Relaxed structures from a DFT study of an O vacancy in amorphous In-Ga-Zn oxide (In:Ga:Zn = 1:1:2)

They can include metastable forms and reference structures, such as a clean host or a free molecule. Learned potentials proposed many of the starting structures, and made any amorphous part.

A periodic cell (Ga18In18O89Zn36, charge +2), relaxed in r2SCAN:
161
Lattice="12.9094 0 0 0 12.9094 0 0 0 12.9094" pbc="T T T"
Ga 7.241 2.785 0.117
O 6.021 6.088 0.148
O 7.402 8.98 0.065
Ga 9.351 0.07 0.165
O 6.061 1.411 0.18
O 8.941 1.984 0.178
O 4.311 3.643 0.224
Ga 9.151 8.435 0.292
O 2.683 10.444 0.368
O 2.548 7.285 0.524
Zn 3.872 11.903 0.525
In 10.872 5.712 0.557
Ga 3.524 8.845 0.6
O 0.836 0.489 0.726
O 9.059 6.656 0.655
O 5.819 11.656 0.818
O 1.151 4.686 0.865
Ga 11.999 9.049 0.952
Zn 12.226 12.285 0.998
O 3.561 0.767 1.309
O 11.025 3.588 1.291
Zn 7.49 5.853 1.363
Zn 6.314 9.859 1.407
O 10.256 9.223 1.531
O 7.477 3.843 1.649
In 0.891 6.764 1.645
O 9.031 12.118 1.7
In 3.072 4.085 1.832
Zn 5.222 1.415 2.036
Zn 9.292 3.011 2.037
O 4.736 8.879 1.962
Ga 1.911 0.945 2.114
O 0.427 8.772 2.14
Zn 7.171 12.248 2.21
O 11.85 6.07 2.356
In 12.838 3.912 2.532
O 1.654 2.706 2.676
O 12.003 11.379 2.73
O 4.166 5.547 2.86
O 4.588 2.977 3.005
O 7.321 10.412 3.015
Zn 5.986 4.432 3.126
In 9.459 10.407 3.074
O 6.549 0.802 3.226
O 6.864 6.245 3.207
In 4.951 7.393 3.35
Zn 0.581 10.272 3.292
O 1.215 5.728 3.498
O 1.857 12.896 3.66
O 11.99 1.349 3.845
O 9.048 2.475 3.844
Ga 11.586 12.475 4.174
Ga 7.443 1.836 4.423
O 11.943 4.209 4.382
O 9.266 8.64 4.369
Zn 2.847 5.594 4.451
In 12.183 6.277 4.495
Zn 7.787 7.355 4.477
O 9.903 11.848 4.514
Zn 6.454 10.212 4.722
Zn 3.017 11.815 4.75
Zn 0.869 1.213 4.801
O 1.703 10.276 4.754
In 10.79 2.677 4.935
Ga 4.444 2.814 4.859
O 6.056 8.309 4.924
O 6.365 3.32 4.98
O 3.497 7.348 5.013
O 4.901 11.324 5.12
O 0.04 7.957 5.4
Zn 1.917 8.446 5.443
O 3.393 4.137 5.48
O 4.317 1.23 5.664
O 7.363 0.622 5.838
O 12.56 12.383 5.764
Ga 5.599 12.891 5.836
Zn 8.83 12.221 6.055
Ga 9.061 8.955 6.171
O 7.867 10.421 6.204
O 1.35 2.113 6.337
O 10.989 6.217 6.362
Zn 0.849 10.987 6.43
O 8.23 7.26 6.579
In 4.811 7.978 6.612
O 10.705 2.023 6.82
O 2.586 11.996 6.784
Zn 6.828 3.563 6.863
Zn 2.195 3.704 6.908
O 8.738 4.073 6.918
O 3.04 9.217 6.994
Ga 9.364 5.842 7.085
Zn 11.623 0.364 7.237
O 10.466 9.131 7.322
In 12.053 7.782 7.358
Zn 1.937 0.765 7.525
Ga 3.96 10.899 7.458
O 5.459 12.223 7.616
O 9.866 12.473 7.662
O 5.717 6.465 7.823
O 5.431 9.583 7.879
Zn 6.915 10.826 7.916
O 1.022 7.179 7.985
Ga 9.789 2.983 8.066
O 3.609 4.408 8.225
O 0.319 10.27 8.172
O 6.086 2.811 8.375
Zn 10.326 10.663 8.387
O 0.111 0.741 8.575
Zn 5.379 1.012 8.603
O 1.13 3.758 8.696
Zn 7.393 7.021 8.72
In 1.868 8.938 8.784
O 11.125 3.93 8.905
Ga 4.378 5.884 8.927
O 9.047 5.985 8.94
O 3.33 1.038 9.038
Zn 0.647 5.605 9.034
O 8.404 10.789 9.107
Zn 12.581 2.573 9.193
O 3.367 10.77 9.336
O 3.58 7.578 9.361
Zn 12.908 11.854 9.377
O 9.107 2.072 9.517
O 11.793 6.688 9.548
In 8.88 12.864 9.588
In 2.948 3.126 9.655
Zn 7.231 2.632 9.926
Ga 10.533 5.381 9.918
O 11.032 11.628 9.929
O 6.787 0.668 9.994
In 4.912 9.261 9.958
O 6.821 8.104 10.21
Ga 3.075 12.426 10.177
O 4.256 5.34 10.731
O 6.047 10.751 10.8
O 1.338 8.717 10.867
In 7.918 9.899 10.933
O 1.336 12.183 10.852
O 1.196 5.729 10.968
Zn 12.768 7.39 11.066
O 12.674 2.576 11.256
In 2.834 6.981 11.345
O 2.369 2.494 11.506
O 6.813 3.711 11.493
Zn 10.966 10.629 11.481
O 10.559 4.699 11.649
O 9.762 9.148 11.595
O 4.106 12.888 11.615
O 8.495 12.155 11.655
Zn 0.909 1.033 11.796
In 6.265 12.57 11.783
Zn 1.043 4.022 11.931
O 4.401 8.42 11.883
Zn 1.296 10.428 11.924
Zn 6.248 7.635 12.05
Ga 5.345 4.722 12.079
In 10.877 2.604 12.261
Zn 3.966 1.801 12.499
O 11.09 0.449 12.684
O 12.381 10.52 12.776
O 12.125 7.417 12.888

A periodic cell (Ga18In18O89Zn36, charge +2), relaxed in HSE06:
161
Lattice="12.9094 0 0 0 12.9094 0 0 0 12.9094" pbc="T T T"
Ga 7.252 2.787 0.107
O 6.049 6.082 0.139
O 7.401 8.975 0.07
Ga 9.351 0.083 0.156
O 6.071 1.417 0.164
O 8.954 1.998 0.183
O 4.307 3.656 0.221
Ga 9.146 8.439 0.296
O 2.691 10.449 0.378
O 2.531 7.307 0.518
Zn 3.881 11.915 0.526
In 10.877 5.72 0.567
Ga 3.522 8.85 0.607
O 0.845 0.49 0.738
O 9.079 6.666 0.679
O 5.826 11.661 0.807
O 1.168 4.703 0.873
Ga 11.994 9.042 0.954
Zn 12.231 12.289 0.998
O 3.567 0.779 1.31
O 11.039 3.603 1.31
Zn 7.501 5.858 1.365
Zn 6.309 9.865 1.404
O 10.253 9.232 1.528
O 7.483 3.847 1.637
In 0.9 6.766 1.656
O 9.035 12.111 1.677
In 3.085 4.091 1.83
Zn 5.228 1.441 2.026
Zn 9.289 3.02 2.043
O 4.74 8.861 1.962
Ga 1.921 0.955 2.12
O 0.421 8.76 2.136
Zn 7.178 12.252 2.2
O 11.863 6.074 2.357
In 12.859 3.934 2.531
O 1.659 2.722 2.647
O 12.029 11.387 2.733
O 4.155 5.562 2.854
O 4.589 2.994 3.012
O 7.327 10.416 3.002
Zn 5.995 4.437 3.127
In 9.445 10.403 3.064
O 6.589 0.843 3.178
O 6.854 6.251 3.206
Zn 0.591 10.262 3.278
In 4.952 7.393 3.357
O 1.216 5.73 3.5
O 1.885 0 3.663
O 11.988 1.331 3.86
O 9.061 2.494 3.856
Ga 11.589 12.459 4.177
Ga 7.453 1.842 4.415
O 11.948 4.205 4.368
O 9.254 8.643 4.36
Zn 2.857 5.6 4.45
In 12.188 6.262 4.491
Zn 7.78 7.345 4.49
O 9.91 11.825 4.501
Zn 6.462 10.201 4.71
Zn 3.029 11.786 4.736
Zn 0.866 1.19 4.81
O 1.702 10.266 4.75
In 10.808 2.671 4.923
Ga 4.456 2.829 4.864
O 6.045 8.304 4.932
O 6.378 3.324 4.972
O 3.506 7.353 5.02
O 4.933 11.361 5.024
O 0.044 7.923 5.402
Zn 1.92 8.443 5.445
O 3.407 4.15 5.49
O 4.356 1.263 5.689
O 7.364 0.607 5.803
O 12.553 12.375 5.769
Ga 5.598 12.887 5.813
Zn 8.831 12.211 6.04
Ga 9.07 8.946 6.161
O 7.874 10.405 6.204
O 1.373 2.103 6.332
O 10.986 6.204 6.361
Zn 0.857 10.99 6.429
O 8.243 7.252 6.568
In 4.806 7.985 6.618
O 10.699 2.03 6.801
O 2.603 11.989 6.774
Zn 6.83 3.561 6.859
Zn 2.196 3.704 6.899
O 8.731 4.081 6.932
O 3.039 9.213 7.008
Ga 9.364 5.84 7.095
Zn 11.606 0.366 7.237
In 12.044 7.764 7.337
O 10.473 9.119 7.315
Zn 1.925 0.749 7.523
Ga 3.942 10.896 7.497
O 5.45 12.205 7.583
O 9.85 12.465 7.662
O 5.694 6.484 7.839
O 5.413 9.58 7.892
Zn 6.907 10.806 7.9
O 0.989 7.186 8
Ga 9.776 2.971 8.053
O 0.35 10.279 8.175
O 3.583 4.42 8.27
O 6.069 2.799 8.355
Zn 10.302 10.653 8.389
O 0.097 0.736 8.574
Zn 5.367 1 8.572
O 1.111 3.75 8.688
Zn 7.381 7.002 8.745
In 1.854 8.926 8.787
O 11.091 3.901 8.931
Ga 4.363 5.898 8.948
O 9.045 5.983 8.948
O 3.316 1.027 9.039
Zn 0.634 5.599 9.048
O 8.384 10.788 9.114
Zn 12.568 2.568 9.21
O 3.564 7.596 9.37
O 3.373 10.777 9.355
Zn -0.001 11.852 9.385
O 9.062 2.043 9.466
In 2.908 3.093 9.629
O 11.783 6.654 9.572
In 8.845 12.858 9.573
Zn 7.202 2.617 9.909
Ga 10.52 5.361 9.936
O 11.041 11.595 9.923
O 6.759 0.648 9.979
In 4.908 9.263 9.968
O 6.812 8.111 10.215
Ga 3.072 12.429 10.191
O 4.288 5.41 10.756
O 6.046 10.74 10.819
O 1.332 8.719 10.864
In 7.906 9.892 10.933
O 1.339 12.188 10.86
O 1.219 5.733 10.968
Zn 12.773 7.378 11.072
O 12.678 2.586 11.281
In 2.834 6.998 11.351
O 2.382 2.502 11.492
O 6.803 3.7 11.486
Zn 10.968 10.606 11.477
O 9.738 9.152 11.598
O 8.492 12.187 11.641
O 4.111 12.891 11.615
O 10.552 4.693 11.673
Zn 0.914 1.039 11.813
In 6.262 12.569 11.775
Zn 1.065 4.033 11.939
O 4.393 8.432 11.888
Zn 1.299 10.426 11.937
Ga 5.353 4.727 12.08
Zn 6.233 7.644 12.059
In 10.902 2.614 12.307
Zn 3.975 1.808 12.498
O 11.091 0.471 12.704
O 12.377 10.509 12.779
O 12.114 7.415 12.89

A periodic cell (Ga18In18O89Zn36), relaxed in r2SCAN:
161
Lattice="12.9094 0 0 0 12.9094 0 0 0 12.9094" pbc="T T T"
Ga 9.506 0.143 0.073
O 7.471 8.932 0.074
Ga 7.609 2.765 0.212
O 6.071 6.063 0.174
Ga 9.249 8.395 0.222
O 6.48 1.341 0.348
O 4.298 3.585 0.292
O 2.781 10.417 0.316
O 2.609 7.202 0.55
Zn 3.914 11.913 0.476
O 0.321 4.811 0.584
In 11.077 5.596 0.556
O 9.234 6.625 0.608
Ga 3.553 8.806 0.636
O 0.848 0.135 0.766
O 5.841 11.633 0.778
Ga 12.074 8.911 0.942
O 3.598 0.794 1.217
Zn 7.619 5.931 1.293
Zn 12.343 11.876 1.255
Zn 6.356 9.84 1.373
O 10.326 9.13 1.532
O 10.796 3.785 1.565
In 0.903 6.653 1.641
O 9.094 12.219 1.627
O 7.609 3.888 1.708
Zn 5.283 1.467 1.943
Ga 1.925 0.853 2.035
In 3.13 4.01 2.007
O 4.759 8.906 2.002
O 0.509 8.646 2.138
Zn 7.221 12.29 2.085
O 1.539 2.647 2.178
In 12.733 3.905 2.575
O 11.897 6.153 2.617
Zn 9.353 4.021 2.748
O 7.431 10.399 2.946
In 9.552 10.459 2.948
Zn 6.066 4.424 3.001
O 1.642 5.237 3.035
O 4.361 5.474 2.952
O 6.881 6.356 3.05
O 11.87 11.025 2.953
O 4.559 2.857 3.1
O 6.558 0.756 3.217
In 5.029 7.388 3.344
O 2.083 12.867 3.614
O 12.062 1.079 3.809
Zn 0.167 9.594 3.761
O 9.14 2.628 4.21
O 9.298 5.524 4.208
Ga 11.533 12.309 4.28
Ga 7.538 1.728 4.377
In 11.103 6.872 4.384
Zn 7.981 7.125 4.415
O 9.534 8.516 4.37
Zn 2.942 5.569 4.456
O 9.811 11.799 4.531
Zn 6.483 10.204 4.618
Zn 3.02 11.535 4.647
O 6.563 3.393 4.745
Zn 0.902 0.891 4.762
In 11.333 2.827 4.803
O 1.668 10.125 4.81
O 6.124 8.296 4.918
Ga 4.668 2.899 4.965
O 3.476 7.328 5.021
O 4.955 11.376 4.967
O 12.711 8.159 5.188
Zn 8.305 4.19 5.259
O 3.424 4.1 5.537
Zn 1.854 8.298 5.629
O 7.351 0.579 5.821
O 12.524 12.241 5.847
Ga 5.577 12.894 5.808
O 4.548 1.45 6.009
Ga 9.064 9.01 6.123
O 7.845 10.413 6.147
Zn 8.794 12.224 6.075
O 1.24 1.97 6.214
O 11.041 6.352 6.466
Zn 0.896 10.908 6.46
O 8.233 7.372 6.598
In 4.866 8.018 6.592
O 10.855 2.177 6.729
O 2.616 11.951 6.713
Zn 2.123 3.541 6.77
O 3.104 9.222 7.019
O 8.828 4.273 7.08
Zn 11.587 0.431 7.198
Ga 9.405 6.038 7.177
O 10.481 9.258 7.24
In 12.122 7.949 7.394
Zn 1.896 0.702 7.485
Ga 3.947 10.911 7.54
O 5.435 12.207 7.592
O 1.166 7.24 7.682
O 9.821 12.58 7.662
O 5.791 6.573 7.848
O 5.439 9.601 7.938
Zn 6.91 10.827 7.885
Ga 9.908 3.079 7.993
O 0.325 10.101 8.159
O 3.237 4.961 8.308
Zn 10.277 10.698 8.403
O 0.105 0.606 8.515
O 1.228 3.595 8.529
Zn 5.176 0.981 8.575
Zn 7.422 7.2 8.72
Zn 1.346 5.597 8.755
In 1.956 8.896 8.818
O 3.143 0.936 9.004
Ga 4.511 6.012 8.995
O 9.111 6.252 8.995
O 5.23 2.839 9.124
O 11.114 3.958 9.104
O 8.375 10.815 9.085
Zn 12.83 2.427 9.219
Zn 12.886 11.73 9.333
O 11.843 7.039 9.429
O 3.662 7.668 9.442
O 3.337 10.796 9.392
O 9.131 2.189 9.502
In 3.213 3.188 9.528
In 8.839 0 9.557
Ga 10.678 5.696 9.811
O 6.805 0.684 9.87
O 11.029 11.615 9.899
Zn 6.918 2.627 10.043
In 4.939 9.342 10.049
Ga 2.933 12.466 10.242
O 6.854 8.202 10.254
O 4.439 5.405 10.783
O 1.266 5.739 10.768
O 1.447 8.667 10.875
O 6.07 10.844 10.851
O 1.211 12.1 10.878
Zn 12.871 7.35 11.027
In 7.956 10.001 10.989
In 10.425 2.94 11.142
O 12.427 2.354 11.171
O 2.289 2.757 11.322
In 2.912 6.934 11.379
O 10.556 4.977 11.503
O 4.093 0.095 11.582
O 6.948 3.701 11.642
O 9.817 9.303 11.621
Zn 11.008 10.865 11.644
O 8.507 12.22 11.611
Zn 0.915 4.012 11.843
In 6.285 12.691 11.78
O 4.469 8.406 11.943
Zn 1.353 10.365 11.933
Zn 0.096 0.668 11.977
Zn 6.301 7.596 12.047
Ga 5.41 4.641 12.171
Zn 3.555 1.867 12.445
O 9.215 1.975 12.579
O 11.256 12.673 12.624
O 12.175 7.358 12.841
O 12.513 10.334 12.803

A periodic cell (Ga18In18O89Zn36), relaxed in HSE06:
161
Lattice="12.9094 0 0 0 12.9094 0 0 0 12.9094" pbc="T T T"
Ga 9.498 0.151 0.056
O 7.471 8.941 0.078
Ga 7.601 2.774 0.208
O 6.081 6.094 0.203
Ga 9.242 8.397 0.215
O 6.444 1.373 0.294
O 4.28 3.619 0.326
O 2.785 10.43 0.335
O 2.591 7.226 0.545
Zn 3.925 11.93 0.465
O 0.325 4.827 0.593
In 11.08 5.598 0.551
O 9.243 6.631 0.607
Ga 3.547 8.817 0.649
O 0.827 0.159 0.778
O 5.851 11.644 0.762
Ga 12.067 8.905 0.943
O 3.59 0.811 1.207
Zn 12.336 11.879 1.249
Zn 7.631 5.94 1.307
Zn 6.347 9.847 1.374
O 10.318 9.137 1.52
O 10.812 3.8 1.558
In 0.908 6.646 1.647
O 9.096 12.214 1.603
O 7.614 3.89 1.705
Zn 5.277 1.482 1.931
Ga 1.923 0.866 2.031
O 4.763 8.883 2.007
In 3.14 4.001 2.054
O 0.496 8.624 2.134
Zn 7.227 12.283 2.075
O 1.542 2.658 2.192
In 12.736 3.921 2.579
O 11.909 6.147 2.63
Zn 9.367 3.997 2.742
O 7.438 10.399 2.939
In 9.548 10.458 2.923
O 11.876 11.008 2.946
Zn 6.084 4.427 3.024
O 1.66 5.245 3.039
O 4.378 5.472 2.979
O 4.562 2.85 3.139
O 6.889 6.359 3.069
O 6.592 0.791 3.159
In 5.04 7.383 3.362
O 2.1 12.865 3.596
O 12.047 1.043 3.803
Zn 0.171 9.57 3.759
O 9.152 2.608 4.205
O 9.318 5.493 4.214
Ga 11.531 12.276 4.274
Ga 7.545 1.723 4.36
In 11.112 6.852 4.393
Zn 8.013 7.089 4.424
O 9.55 8.489 4.37
Zn 2.96 5.566 4.474
O 9.815 11.761 4.514
Zn 6.489 10.191 4.614
Zn 3.023 11.515 4.626
Zn 0.887 0.851 4.739
In 11.35 2.796 4.779
O 6.583 3.386 4.755
O 1.673 10.107 4.804
O 6.094 8.302 4.934
O 4.97 11.399 4.902
Ga 4.693 2.906 5
O 3.481 7.321 5.043
O 12.706 8.143 5.196
Zn 8.345 4.152 5.279
O 3.432 4.093 5.56
Zn 1.856 8.29 5.64
O 7.358 0.541 5.768
O 12.52 12.22 5.837
Ga 5.585 12.874 5.791
O 4.63 1.471 6.073
Ga 9.074 8.979 6.115
O 7.854 10.381 6.15
Zn 8.799 12.192 6.057
O 1.252 1.931 6.183
O 11.039 6.341 6.468
Zn 0.906 10.899 6.452
O 8.243 7.336 6.57
In 4.861 8.019 6.606
O 10.896 2.179 6.708
Zn 2.081 3.516 6.726
O 2.63 11.942 6.699
O 3.105 9.218 7.033
O 8.859 4.245 7.1
Zn 11.576 0.413 7.191
Ga 9.406 6.019 7.181
O 10.471 9.23 7.254
In 12.108 7.93 7.396
Zn 1.866 0.672 7.483
Ga 3.94 10.908 7.556
O 5.435 12.192 7.568
O 9.813 12.556 7.648
O 1.145 7.252 7.697
O 5.771 6.589 7.878
O 5.427 9.6 7.948
Zn 6.908 10.807 7.876
Ga 9.97 3.065 7.996
O 0.346 10.11 8.155
O 3.223 4.986 8.36
Zn 10.251 10.683 8.409
O 0.09 0.604 8.512
Zn 5.136 1.024 8.454
O 1.223 3.59 8.493
Zn 1.343 5.603 8.765
Zn 7.411 7.167 8.763
In 1.945 8.899 8.819
O 3.123 0.934 8.989
Ga 4.495 6.036 9.031
O 9.104 6.241 8.993
O 5.159 2.859 9.077
O 11.147 3.992 9.086
O 8.358 10.839 9.097
Zn 12.82 2.432 9.21
Zn 12.892 11.728 9.339
O 11.816 7.05 9.438
O 3.345 10.81 9.399
In 8.831 0.017 9.54
O 9.323 2.103 9.499
In 3.161 3.181 9.497
O 3.65 7.697 9.459
O 6.805 0.735 9.847
Ga 10.672 5.692 9.816
O 11.045 11.579 9.89
Zn 6.723 2.636 10.127
In 4.935 9.355 10.055
Ga 2.94 12.478 10.239
O 6.846 8.218 10.264
O 4.459 5.483 10.828
O 1.266 5.762 10.774
O 6.069 10.854 10.85
O 1.437 8.683 10.87
O 1.224 12.107 10.88
Zn 12.861 7.365 11.024
In 7.945 10.013 10.99
O 12.444 2.366 11.17
In 10.447 2.926 11.153
O 2.314 2.796 11.317
In 2.896 6.97 11.384
O 10.55 4.958 11.502
O 4.099 0.112 11.572
O 9.792 9.315 11.62
Zn 11.008 10.858 11.64
O 8.494 12.247 11.592
O 6.909 3.733 11.662
Zn 0.926 4.035 11.848
In 6.285 12.702 11.754
O 4.454 8.436 11.95
Zn 1.356 10.375 11.948
Zn 0.085 0.67 11.98
Zn 6.279 7.622 12.062
Ga 5.384 4.688 12.222
Zn 3.566 1.893 12.444
O 9.21 1.989 12.585
O 11.245 12.674 12.613
O 12.152 7.36 12.837
O 12.508 10.33 12.811

A periodic cell (Ga18In18O89Zn36), relaxed in r2SCAN:
161
Lattice="12.9094 0 0 0 12.9094 0 0 0 12.9094" pbc="T T T"
Ga 9.509 0.154 0.072
O 7.459 8.92 0.103
Ga 7.6 2.755 0.197
O 6.05 6.049 0.177
O 4.262 3.593 0.262
Ga 9.246 8.422 0.258
O 2.783 10.412 0.332
O 6.471 1.342 0.356
O 0.369 4.83 0.494
O 2.645 7.197 0.508
Zn 3.884 11.932 0.472
In 11.115 5.595 0.582
Ga 3.58 8.805 0.638
O 9.279 6.66 0.728
O 0.802 0.189 0.835
O 5.812 11.654 0.787
Ga 12.055 8.92 0.936
O 3.545 0.806 1.217
Zn 7.619 5.904 1.21
Zn 12.347 11.845 1.253
Zn 6.348 9.864 1.394
O 10.322 9.223 1.527
O 10.912 3.743 1.649
In 0.935 6.705 1.57
O 9.087 12.274 1.639
O 7.642 3.883 1.7
Zn 5.246 1.449 1.927
In 3.201 4.075 2.007
O 4.787 8.858 2.004
Ga 1.9 0.877 2.113
O 0.527 8.693 2.099
Zn 7.208 12.331 2.081
O 1.606 2.689 2.198
In 12.872 3.946 2.496
O 11.975 6.189 2.522
Zn 9.381 3.989 2.697
O 7.414 10.477 2.946
Zn 6.122 4.424 3.01
O 1.738 5.317 2.95
O 6.989 6.386 3.024
In 9.55 10.542 2.992
O 11.898 11.056 2.993
O 4.581 2.866 3.084
O 4.456 5.467 3.074
O 6.539 0.796 3.216
In 5.104 7.393 3.418
O 2.001 0.056 3.74
Zn 8.469 7.178 3.847
Zn 0.1 9.461 3.787
O 12.153 1.213 3.925
O 9.081 2.648 4.221
O 9.44 5.461 4.162
O 9.437 8.713 4.327
Ga 11.627 12.371 4.278
Ga 7.459 1.76 4.421
Zn 2.921 5.54 4.521
O 9.855 11.999 4.5
O 12.297 4.191 4.55
In 11.561 6.227 4.558
Zn 6.451 10.243 4.608
Zn 2.944 11.529 4.645
O 6.527 3.436 4.777
O 1.586 10.098 4.823
In 11.058 2.629 4.947
Ga 4.575 2.908 4.946
O 4.898 11.417 4.916
O 6.029 8.4 4.967
Zn 0.964 1.03 5.054
O 3.46 7.275 5.077
Zn 8.234 4.317 5.22
O 12.773 7.954 5.175
O 3.134 3.914 5.462
Zn 1.849 8.255 5.648
O 7.317 0.595 5.84
Ga 5.539 12.894 5.792
O 12.553 12.315 5.883
O 4.534 1.467 6.003
Zn 8.784 12.239 6.048
Ga 9 9.008 6.101
O 7.827 10.472 6.142
Zn 1.714 2.993 6.387
Zn 0.866 10.891 6.468
O 11.022 6.308 6.601
In 4.845 8.018 6.625
O 2.595 11.928 6.705
O 8.243 7.469 6.823
O 10.887 2.159 6.918
O 8.863 4.277 7.016
O 3.08 9.231 7.022
O 10.503 9.332 7.13
Zn 11.545 0.346 7.311
Ga 9.357 6.063 7.264
Zn 1.901 0.698 7.396
In 12.075 7.965 7.413
Ga 3.934 10.907 7.548
O 5.418 12.203 7.571
O 1.114 7.249 7.706
O 9.769 12.573 7.677
O 5.788 6.58 7.859
Zn 6.905 10.825 7.875
O 5.422 9.617 7.959
Ga 9.866 3.137 8.071
O 0.306 10.103 8.167
O 1.203 3.511 8.251
O 3.256 4.982 8.322
Zn 10.244 10.667 8.405
O 0.171 0.603 8.48
Zn 5.202 0.967 8.562
Zn 1.383 5.529 8.608
Zn 7.418 7.287 8.717
In 1.939 8.892 8.814
O 3.138 0.916 8.937
Ga 4.521 6.029 9.012
O 5.25 2.827 9.074
O 9.014 6.124 9.085
O 8.359 10.801 9.102
Zn 12.87 2.441 9.22
O 11.095 3.985 9.174
In 3.198 3.144 9.323
Zn 12.903 11.728 9.348
O 3.657 7.696 9.426
O 3.319 10.815 9.396
O 9.074 2.218 9.535
O 11.712 7.127 9.47
In 8.803 12.904 9.564
O 6.786 0.68 9.878
Ga 10.625 5.726 9.879
O 11.037 11.606 9.874
Zn 6.925 2.64 10.014
In 4.926 9.364 10.057
Ga 2.919 12.487 10.226
O 6.841 8.223 10.279
O 1.249 5.754 10.657
O 4.47 5.486 10.803
O 1.437 8.675 10.872
O 6.058 10.86 10.871
O 1.208 12.115 10.899
Zn 12.857 7.357 10.989
In 7.936 10.002 11.013
O 12.423 2.315 11.13
O 2.309 2.788 11.178
In 10.438 2.947 11.152
In 2.893 6.949 11.336
O 4.065 0.124 11.574
O 6.929 3.691 11.639
O 10.513 4.979 11.57
O 9.8 9.31 11.634
Zn 11.002 10.862 11.629
O 8.499 12.238 11.618
Zn 0.997 4.064 11.767
In 6.261 12.703 11.788
O 4.465 8.428 11.934
Zn 1.361 10.356 11.941
Zn 0.084 0.66 12.003
Ga 5.392 4.637 12.147
Zn 6.271 7.598 12.058
Zn 3.488 1.892 12.41
O 9.231 1.997 12.603
O 11.252 12.664 12.618
O 12.179 7.376 12.82
O 12.513 10.341 12.79

A periodic cell (Ga18In18O89Zn36), relaxed in HSE06:
161
Lattice="12.9094 0 0 0 12.9094 0 0 0 12.9094" pbc="T T T"
Ga 9.503 0.16 0.064
O 7.457 8.92 0.103
Ga 7.6 2.758 0.184
O 6.072 6.053 0.162
O 6.457 1.358 0.325
O 4.239 3.624 0.258
Ga 9.239 8.426 0.26
O 2.787 10.419 0.344
O 0.376 4.842 0.498
O 2.627 7.222 0.497
Zn 3.891 11.943 0.472
In 11.119 5.596 0.586
Ga 3.579 8.812 0.644
O 9.291 6.666 0.73
O 0.78 0.206 0.85
O 5.818 11.664 0.784
Ga 12.046 8.912 0.942
O 3.537 0.82 1.212
Zn 7.628 5.905 1.207
Zn 12.342 11.84 1.258
Zn 6.346 9.87 1.393
O 10.314 9.228 1.525
In 0.937 6.704 1.569
O 9.088 12.273 1.626
O 10.93 3.757 1.653
O 7.654 3.884 1.687
Zn 5.247 1.457 1.917
In 3.209 4.072 2.02
O 4.792 8.842 2
Ga 1.895 0.888 2.108
O 0.511 8.674 2.104
Zn 7.216 12.33 2.084
O 1.607 2.7 2.211
In 12.881 3.96 2.491
O 11.989 6.178 2.53
Zn 9.39 3.971 2.695
O 1.753 5.321 2.936
O 7.418 10.48 2.942
Zn 6.133 4.436 3.013
O 6.995 6.393 3.023
In 9.543 10.542 2.987
O 11.893 11.049 3
O 4.594 2.88 3.082
O 4.464 5.478 3.068
O 6.57 0.831 3.18
In 5.115 7.392 3.418
O 2.007 0.055 3.723
Zn 8.493 7.16 3.848
Zn 0.101 9.451 3.789
O 12.131 1.196 3.935
O 9.093 2.646 4.231
O 9.453 5.453 4.164
O 9.423 8.723 4.325
Ga 11.617 12.357 4.283
Ga 7.464 1.765 4.416
O 12.293 4.178 4.54
Zn 2.936 5.543 4.512
O 9.85 11.982 4.495
In 11.577 6.207 4.563
Zn 6.456 10.239 4.608
Zn 2.949 11.526 4.633
O 6.54 3.439 4.773
O 1.588 10.092 4.819
In 11.066 2.62 4.949
Ga 4.59 2.916 4.943
O 4.911 11.435 4.883
Zn 0.959 1.016 5.035
O 6.003 8.406 4.968
O 3.463 7.275 5.082
Zn 8.252 4.308 5.233
O 12.775 7.933 5.181
O 3.157 3.923 5.463
Zn 1.854 8.258 5.638
O 7.316 0.583 5.813
Ga 5.537 12.892 5.789
O 12.54 12.302 5.882
O 4.554 1.474 5.988
Zn 8.785 12.233 6.048
Ga 9.008 9 6.101
O 7.835 10.461 6.149
Zn 1.729 3.005 6.386
Zn 0.872 10.893 6.463
O 11.019 6.305 6.595
In 4.835 8.023 6.621
O 2.607 11.918 6.696
O 8.249 7.462 6.816
O 10.878 2.161 6.912
O 8.862 4.282 7.031
O 3.079 9.222 7.032
O 10.501 9.309 7.147
Zn 11.54 0.347 7.31
Ga 9.361 6.064 7.274
Zn 1.903 0.677 7.405
In 12.069 7.946 7.417
Ga 3.927 10.902 7.559
O 5.412 12.198 7.56
O 1.095 7.24 7.73
O 9.761 12.571 7.689
O 5.762 6.596 7.86
Zn 6.898 10.812 7.866
O 5.409 9.617 7.962
Ga 9.868 3.136 8.074
O 0.326 10.092 8.158
O 1.217 3.494 8.266
O 3.253 4.981 8.349
Zn 10.224 10.656 8.416
O 0.174 0.569 8.473
Zn 5.195 0.959 8.563
Zn 1.383 5.521 8.629
Zn 7.403 7.279 8.714
In 1.933 8.879 8.809
O 3.137 0.91 8.947
Ga 4.506 6.045 9.023
O 5.237 2.825 9.064
O 9.004 6.138 9.088
O 8.342 10.812 9.11
Zn 0.012 2.388 9.242
O 11.062 4.003 9.184
In 3.201 3.139 9.318
O 3.652 7.713 9.436
O 3.329 10.82 9.402
Zn 0.006 11.7 9.353
O 9.082 2.204 9.529
O 11.696 7.12 9.482
In 8.779 -0.001 9.556
O 6.779 0.684 9.88
Ga 10.603 5.729 9.895
O 11.059 11.567 9.872
Zn 6.908 2.647 10.008
In 4.926 9.375 10.058
Ga 2.922 12.484 10.235
O 6.833 8.237 10.271
O 1.266 5.778 10.67
O 4.477 5.525 10.815
O 1.433 8.683 10.862
O 6.059 10.859 10.884
O 1.218 12.108 10.903
Zn 12.853 7.366 10.99
In 7.927 10.001 11.009
O 12.39 2.275 11.111
In 10.437 2.95 11.137
O 2.314 2.802 11.168
In 2.894 6.98 11.338
O 4.069 0.128 11.573
O 6.911 3.692 11.637
O 10.509 4.97 11.582
O 9.776 9.315 11.638
Zn 10.999 10.852 11.633
O 8.497 12.256 11.603
Zn 1.048 4.107 11.78
In 6.262 12.703 11.786
O 4.458 8.448 11.934
Zn 0.057 0.644 12.012
Zn 1.362 10.353 11.955
Ga 5.387 4.652 12.149
Zn 6.259 7.613 12.055
Zn 3.497 1.903 12.404
O 9.233 2.004 12.594
O 11.238 12.645 12.625
O 12.169 7.373 12.824
O 12.511 10.331 12.802
